Relaxed structures from a DFT study of Ni on In's site in In2O3 (Ia-3); on the In site with 6 O at a mean 2.18 Å

They can include metastable forms, forms that only their symmetry keeps from distorting, and reference structures, such as a clean host or a free molecule. Many lattices were held, and may come from another functional. Learned potentials proposed many of the starting structures, and made any amorphous part.

A supercell with the defect (63 In, 1 Ni and 96 O atoms, net moment 1 μB), relaxed in HSE06:
160
Lattice="0 -10.157 -10.157 0 -10.157 10.157 -10.157 0 10.157" pbc="T T T"
In -2.157 -10.214 -7.658
O -0.958 -11.592 -6.418
O -1.415 -8.817 -6.108
In -2.542 -12.357 -5.077
In -0.006 -10.161 -5.08
In 0 -5.079 -5.078
O -1.422 -13.897 -4.103
O -3.649 -8.814 -4.117
O -4.115 -11.579 -3.728
O -1.35 -11.128 -3.66
O -0.97 -6.504 -3.745
In -0.002 -12.7 -2.884
In -2.19 -15.252 -2.532
In -2.892 -10.16 -2.54
In -2.194 -5.079 -2.548
In -5.096 -12.698 -2.19
In -0.002 -7.62 -2.196
O -3.737 -14.27 -1.419
O -6.465 -11.126 -1.429
O -1.349 -9.192 -1.421
O -4.116 -8.743 -1.35
O -0.977 -13.827 -1.343
O -0.959 -3.665 -1.349
O -1.411 -16.622 -0.96
O -3.684 -11.505 -0.963
O -1.422 -6.428 -0.979
In -2.546 -13.04 -0.001
In -7.681 -12.298 -0.033
In -5.098 -10.156 -0.003
In 0 -10.157 0
In -2.544 -7.967 -0.004
In -5.078 -5.078 0
In -0.002 -5.083 -0.003
In -2.532 -2.884 0.001
Ni 0 0 0
O -1.412 -1.363 0.943
O -3.634 -16.593 0.968
O -1.421 -11.501 0.967
O -6.488 -8.804 0.97
O -3.66 -6.43 0.971
O -0.821 -19.056 1.26
O -4.119 -13.807 1.341
O -6.121 -11.573 1.341
O -8.926 -10.986 1.277
O -0.968 -8.731 1.342
O -4.111 -3.664 1.348
O -1.347 -14.259 1.417
O -3.736 -9.197 1.413
O -6.429 -6.049 1.421
O -1.345 -4.132 1.414
In -0.015 -2.513 2.147
In -5.077 -7.618 2.198
In -2.882 -15.235 2.536
In -2.195 -10.155 2.537
In -7.31 -10.134 2.504
In -2.884 -5.084 2.541
In -5.099 -12.688 2.875
In -10.134 -7.654 2.853
In -5.079 -2.544 2.891
O -1.333 -16.221 3.637
O -3.743 -11.128 3.649
O -4.106 -16.652 3.732
O -6.426 -14.259 3.654
O -9.193 -13.801 3.71
O -0.968 -11.574 3.735
O -8.806 -9.2 3.668
O -6.053 -8.736 3.733
O -4.104 -6.506 3.739
O -1.343 -6.052 3.668
O -6.426 -4.106 3.668
O -3.728 -0.979 3.656
O -3.662 -13.888 4.098
O -6.518 -11.488 4.091
O -1.417 -8.814 4.104
O -8.736 -6.433 4.107
O -3.658 -3.742 4.113
In -2.531 -17.437 5.057
In -5.078 -15.23 5.076
In -7.626 -13.034 5.068
In -2.546 -12.351 5.073
In -5.078 -10.157 5.078
In -7.611 -7.963 5.084
In -2.531 -7.28 5.089
In -5.079 -5.084 5.082
In 0 -5.078 5.079
In -7.625 -2.877 5.1
In -5.078 0 5.078
O -6.499 -16.572 6.044
O -1.421 -13.881 6.05
O -8.74 -11.5 6.053
O -3.638 -8.825 6.066
O -6.495 -6.426 6.059
O -6.053 -13.808 6.418
O -4.104 -11.577 6.424
O -9.189 -8.74 6.422
O -0.964 -6.513 6.447
O -6.051 -3.662 6.425
O -6.428 -19.335 6.501
O -3.731 -16.208 6.489
O -8.813 -14.262 6.489
O -1.351 -11.114 6.489
O -6.414 -9.186 6.508
O -3.731 -6.055 6.502
O -8.824 -4.093 6.52
In -5.078 -17.77 7.266
In -0.022 -12.659 7.304
In -5.058 -7.626 7.282
In -7.273 -15.23 7.616
In -7.962 -10.159 7.619
In -7.275 -5.078 7.621
In -2.847 -10.18 7.652
In -10.142 -17.802 8.01
In -5.08 -12.696 7.96
O -8.812 -16.183 8.743
O -3.728 -14.265 8.736
O -6.42 -11.117 8.744
O -8.81 -6.055 8.739
O -6.046 -16.65 8.809
O -9.188 -11.582 8.814
O -4.035 -8.741 8.816
O -6.038 -6.507 8.816
O -1.231 -9.328 8.88
O -9.335 -1.257 8.897
O -8.745 -18.951 9.214
O -6.496 -13.884 9.186
O -3.669 -11.51 9.187
O -8.736 -8.813 9.19
O -6.524 -3.72 9.189
In -7.625 -17.43 10.156
In -10.155 -15.231 10.16
In -7.613 -12.347 10.161
In -5.059 -10.158 10.16
In -2.475 -8.015 10.19
In -7.611 -7.274 10.158
In -5.078 -5.078 10.157
O -8.735 -13.886 11.136
O -6.473 -8.809 11.121
O -8.746 -3.692 11.117
O -9.198 -16.649 11.506
O -6.04 -11.571 11.507
O -9.18 -6.487 11.501
O -8.809 -11.121 11.578
O -3.692 -9.187 11.586
O -6.42 -6.044 11.576
In -5.061 -7.616 12.347
In -10.155 -12.694 12.353
In -7.963 -15.235 12.705
In -7.264 -10.154 12.696
In -7.967 -5.061 12.689
In -10.155 -7.613 13.041
O -8.807 -9.186 13.817
O -9.187 -13.81 13.902
O -6.042 -8.735 13.885
O -6.508 -11.5 14.275
O -8.735 -6.417 14.26
In -10.151 -10.153 15.236
In -7.615 -7.957 15.234
O -8.742 -11.497 16.265
O -9.199 -8.722 16.575
In -8 -10.1 17.814

A supercell with the defect (63 In, 1 Ni and 96 O atoms, net moment 3 μB), relaxed in HSE06:
160
Lattice="0 -10.157 -10.157 0 -10.157 10.157 -10.157 0 10.157" pbc="T T T"
In -2.211 -10.136 -7.648
In -0.027 -7.613 -7.296
O -0.977 -11.567 -6.43
O -1.423 -8.81 -6.074
In -0.003 -15.235 -5.072
In -2.537 -12.348 -5.085
In 0 -10.156 -5.089
O -1.425 -13.892 -4.101
O -3.655 -8.811 -4.113
O -4.109 -11.575 -3.739
O -1.343 -11.126 -3.66
O -0.971 -6.501 -3.734
In -0.006 -12.705 -2.881
In -2.199 -15.265 -2.519
In -2.885 -10.159 -2.542
In -2.195 -5.079 -2.54
In -0.036 -17.791 -2.16
In -5.081 -12.699 -2.195
In 0.001 -7.62 -2.195
O -3.733 -14.27 -1.423
O -6.426 -11.128 -1.421
O -1.346 -9.19 -1.419
O -0.972 -13.853 -1.341
O -4.111 -8.739 -1.347
O -0.971 -3.66 -1.341
O -3.658 -11.509 -0.97
O -1.419 -6.425 -0.97
O -1.488 -16.665 -0.912
In -0.026 -15.271 0.016
In -2.539 -13.052 0
In -7.623 -12.351 -0.004
In -5.079 -10.161 0
In 0 -10.161 0
In -2.539 -7.965 0
In -2.539 -2.884 0
O -3.592 -16.663 0.913
O -1.42 -11.509 0.97
O -6.495 -8.816 0.972
O -3.66 -6.425 0.969
O -1.422 -1.343 0.976
O -1.077 -18.817 1.27
O -4.106 -13.852 1.341
O -6.048 -11.586 1.345
O -0.968 -8.739 1.348
O -4.107 -3.66 1.341
O -1.345 -14.271 1.423
O -8.823 -11.114 1.417
O -3.732 -9.19 1.419
O -6.425 -6.052 1.418
O -1.343 -4.109 1.422
In -5.079 -7.62 2.195
In 0 -2.535 2.197
In -2.88 -15.265 2.518
In -7.275 -10.159 2.54
In -2.193 -10.159 2.542
In -2.884 -5.079 2.54
In -5.072 -12.705 2.881
In -5.079 -2.536 2.88
O -8.825 -9.176 3.64
O -3.737 -0.957 3.642
O -4.103 -16.656 3.713
O -1.343 -16.202 3.662
O -6.422 -14.266 3.656
O -9.186 -13.816 3.735
O -0.97 -11.575 3.738
O -3.736 -11.126 3.66
O -6.052 -8.738 3.741
O -4.107 -6.501 3.734
O -1.345 -6.049 3.666
O -6.422 -4.106 3.655
O -3.653 -13.893 4.101
O -6.497 -11.501 4.109
O -1.423 -8.811 4.113
O -8.741 -6.421 4.104
O -3.659 -3.729 4.104
In -2.539 -17.429 5.073
In -5.075 -15.235 5.072
In -7.618 -13.041 5.078
In -2.542 -12.348 5.085
In -5.078 -10.156 5.089
In 0.001 -10.154 5.085
In -7.618 -7.954 5.079
In -2.54 -7.272 5.085
In -10.155 -5.077 5.08
In -5.081 -5.077 5.077
In -7.618 -2.881 5.079
O -6.498 -16.578 6.046
O -8.738 -11.501 6.048
O -1.42 -13.887 6.053
O -3.656 -8.811 6.075
O -6.494 -6.421 6.052
O -6.05 -13.816 6.422
O -4.102 -11.568 6.43
O -9.184 -8.738 6.416
O -0.976 -6.499 6.445
O -6.049 -3.655 6.42
O -6.426 -19.343 6.495
O -3.734 -16.206 6.492
O -8.814 -14.266 6.501
O -1.341 -11.114 6.515
O -6.411 -9.177 6.518
O -3.736 -6.045 6.495
O -8.813 -4.106 6.502
In -5.08 -17.774 7.269
In 0 -12.693 7.277
In -5.052 -7.613 7.296
In -7.283 -15.238 7.62
In -7.961 -10.159 7.617
In -2.867 -10.136 7.648
In -7.272 -5.078 7.617
In -5.079 -12.692 7.96
O -8.837 -16.212 8.743
O -3.736 -14.266 8.735
O -6.412 -11.113 8.74
O -8.811 -6.051 8.739
O -6.058 -16.656 8.809
O -9.187 -11.586 8.812
O -1.39 -9.15 8.808
O -6.052 -6.511 8.809
O -9.199 -1.411 8.818
O -4.001 -8.66 8.888
O -8.743 -18.973 9.198
O -6.501 -13.889 9.184
O -3.657 -11.499 9.181
O -8.74 -8.816 9.185
O -6.493 -3.742 9.188
In -5.052 -5.115 10.142
In -7.619 -17.434 10.156
In -5.081 -15.236 10.155
In -7.612 -12.351 10.162
In -5.048 -10.136 10.15
In -0.03 -10.137 10.164
Ni -2.538 -7.945 10.156
In -7.616 -7.277 10.158
In -10.155 -5.079 10.159
O -8.742 -13.9 11.126
O -6.492 -8.816 11.117
O -8.735 -3.732 11.13
O -9.184 -16.668 11.504
O -6.036 -11.568 11.496
O -3.688 -9.15 11.506
O -9.178 -6.499 11.504
O -8.809 -11.128 11.578
O -6.399 -6.055 11.571
In -5.042 -7.633 12.316
In -10.155 -12.699 12.352
In -7.963 -15.235 12.697
In -7.265 -10.152 12.691
In -7.952 -5.082 12.694
In -10.156 -7.617 13.045
O -8.809 -9.185 13.819
O -9.186 -13.812 13.894
O -6.036 -8.732 13.877
O -6.499 -11.499 14.262
O -8.738 -6.421 14.268
In -5.079 -10.154 15.229
In -7.618 -7.963 15.235
O -8.736 -11.5 16.208
O -9.199 -8.732 16.594
In -7.97 -10.152 17.78
